Relaxed surfaces of CaHf4N5 (I4/m)

Miller indices refer to the conventional cell with roughly a = 7.3 Å, c = 4.6 Å. A slab's termination, or an adsorbate's site, needn't be the most stable one. Unless it was free, the lattice is the bulk crystal's, which may come from another functional.

A (110) slab (6 Ca, 24 Hf and 30 N atoms), relaxed in r2SCAN:
60
Lattice="4.5721 0 0 0 10.2184 0 0 0 30.3476" pbc="T T F"
Ca 0 0.193 7.26
N 2.286 0.228 7.689
N 0 2.129 8.622
Hf 0 7.174 8.639
N 2.286 7.199 8.636
Hf 2.286 2.053 8.657
Hf 2.286 9.216 9.369
N 0 9.127 9.479
N 2.286 4.031 9.64
Hf 0 3.998 9.661
N 2.286 1.086 10.494
Hf 2.286 6.087 10.478
N 0 6.189 10.47
Hf 0 0.945 10.604
N 2.286 8.091 11.54
N 0 3.007 11.566
Hf 0 8.19 11.584
Hf 2.286 3.084 11.682
Ca 0 5.14 12.611
N 2.286 5.114 12.648
N 0 10.215 12.65
Ca 2.286 10.205 12.593
Hf 0 2.048 13.608
Hf 2.286 7.159 13.604
N 2.286 2.091 13.7
N 0 7.22 13.694
Hf 0 9.216 14.638
N 0 4.033 14.73
Hf 2.286 4.103 14.683
N 2.286 9.134 14.726
N 0 1.076 15.617
N 2.286 6.193 15.622
Hf 2.286 1.006 15.665
Hf 0 6.112 15.709
N 2.286 3.019 16.648
Hf 0 3.061 16.74
N 0 8.108 16.653
Hf 2.286 8.168 16.744
N 0 5.113 17.698
Ca 0 10.188 17.737
N 2.286 10.214 17.699
Ca 2.286 5.123 17.754
Hf 2.286 2.025 18.666
N 0 2.102 18.782
Hf 0 7.138 18.763
N 2.286 7.237 18.808
Hf 0 4.165 19.744
N 2.286 4.023 19.854
N 0 9.138 19.878
Hf 2.286 9.241 19.87
Hf 0 1.112 20.686
N 2.286 1.078 20.707
N 0 6.201 20.868
Hf 2.286 6.112 20.978
N 0 2.98 21.726
Hf 2.286 3.056 21.691
N 2.286 8.129 21.712
Hf 0 8.154 21.709
N 2.286 4.882 22.659
Ca 0 4.917 23.088

A (110) slab (3 Ca, 12 Hf and 15 N atoms), relaxed in r2SCAN with the first 10 atoms held:
30
Lattice="4.5721 0 0 2.286 5.1092 0 0 0 29.347" pbc="T T F"
N 0 0 12.619
Ca 2.286 0 12.619
Hf 4.572 2.057 13.62
N 2.286 2.105 13.692
N 4.572 4.037 14.724
Hf 2.286 4.109 14.676
N 4.572 1.073 15.624
Hf 2.286 1.001 15.672
N 2.286 3.005 16.656
Hf 4.572 3.053 16.728
Ca 4.572 0.116 7.245
N 2.286 0.163 7.709
Hf 2.286 1.975 8.631
N 4.572 2.061 8.656
Hf 4.572 4.073 9.408
N 2.286 4.065 9.547
N 2.286 1.074 10.503
Hf 4.572 0.979 10.603
N 4.572 3.001 11.55
Hf 2.286 3.08 11.622
Ca 2.286 5.084 17.744
N 4.572 5.107 17.702
Hf 2.286 2.035 18.698
N 4.572 2.123 18.788
N 2.286 4.011 19.872
Hf 4.572 4.182 19.868
Hf 4.572 1.102 20.668
N 2.286 1.104 20.768
Hf 2.286 2.942 21.674
N 4.572 2.961 21.725

A (100) slab (3 Ca, 12 Hf and 15 N atoms), relaxed in r2SCAN:
30
Lattice="4.5721 0 0 0 7.2255 0 0 0 25.1473" pbc="T T F"
N 2.286 4.202 7.608
Hf 0 4.186 7.705
N 0 2.276 8.287
Hf 2.286 2.206 8.396
Ca 0 0.023 8.74
N 2.286 0.06 9.078
N 0 5.009 9.623
Hf 2.286 5.188 9.619
N 2.286 2.856 10.341
Hf 0 2.858 10.524
N 0 0.731 11.185
Hf 2.286 0.728 11.161
Hf 0 5.789 11.787
N 2.286 5.854 11.8
N 0 3.613 12.574
Ca 2.286 3.613 12.574
N 2.286 1.371 13.347
Hf 0 1.436 13.36
N 0 6.495 13.962
Hf 2.286 6.497 13.987
Hf 0 4.367 14.623
N 2.286 4.369 14.806
Hf 2.286 2.038 15.529
N 0 2.216 15.524
N 2.286 7.165 16.069
Ca 0 7.203 16.407
Hf 2.286 5.02 16.752
N 0 4.95 16.86
Hf 0 3.04 17.442
N 2.286 3.024 17.539

A (130) slab (5 Ca, 20 Hf and 25 N atoms), relaxed in r2SCAN with the first 20 atoms held:
50
Lattice="4.5721 0 0 2.286 11.4245 0 0 0 27.3848" pbc="T T F"
N 2.286 9.524 11.668
Hf 4.572 9.61 11.657
Hf 2.286 1.392 12.08
N 4.572 1.403 12.166
Ca 2.286 4.57 12.55
N 4.572 4.57 12.55
N 4.572 7.737 12.934
Hf 2.286 7.748 13.02
Hf 2.286 10.954 13.443
N 4.572 11.04 13.432
Hf 4.572 2.755 13.942
N 2.286 2.669 13.953
Hf 4.572 5.962 14.365
N 2.286 5.973 14.451
N 2.286 9.14 14.835
Ca 4.572 9.14 14.835
N 4.572 0.882 15.219
Hf 2.286 0.893 15.305
Hf 2.286 4.1 15.728
N 4.572 4.186 15.717
N 2.286 3.541 7.647
Hf 4.572 3.585 7.743
Ca 4.572 7.198 7.798
N 2.286 6.917 8.224
N 4.572 1.947 8.895
Hf 2.286 1.876 9.013
Hf 2.286 5.107 9.202
N 4.572 4.995 9.282
Hf 2.286 8.116 9.887
N 4.572 8.212 9.942
Ca 2.286 11.346 10.082
N 2.286 0.119 10.384
N 2.286 3.135 10.658
Hf 4.572 3.203 10.82
N 2.286 6.465 11.145
Hf 4.572 6.334 11.156
N 4.572 7.21 16.213
Hf 2.286 7.339 16.303
Hf 2.286 10.495 16.543
N 4.572 10.553 16.711
N 2.286 2.134 17.045
Ca 4.572 2.324 17.285
N 2.286 5.47 17.407
Hf 4.572 5.549 17.448
N 2.286 8.727 18.043
Hf 4.572 8.734 18.009
Hf 2.286 0.38 18.377
N 4.572 0.312 18.523
Hf 2.286 10.019 19.61
N 4.572 10.072 19.721
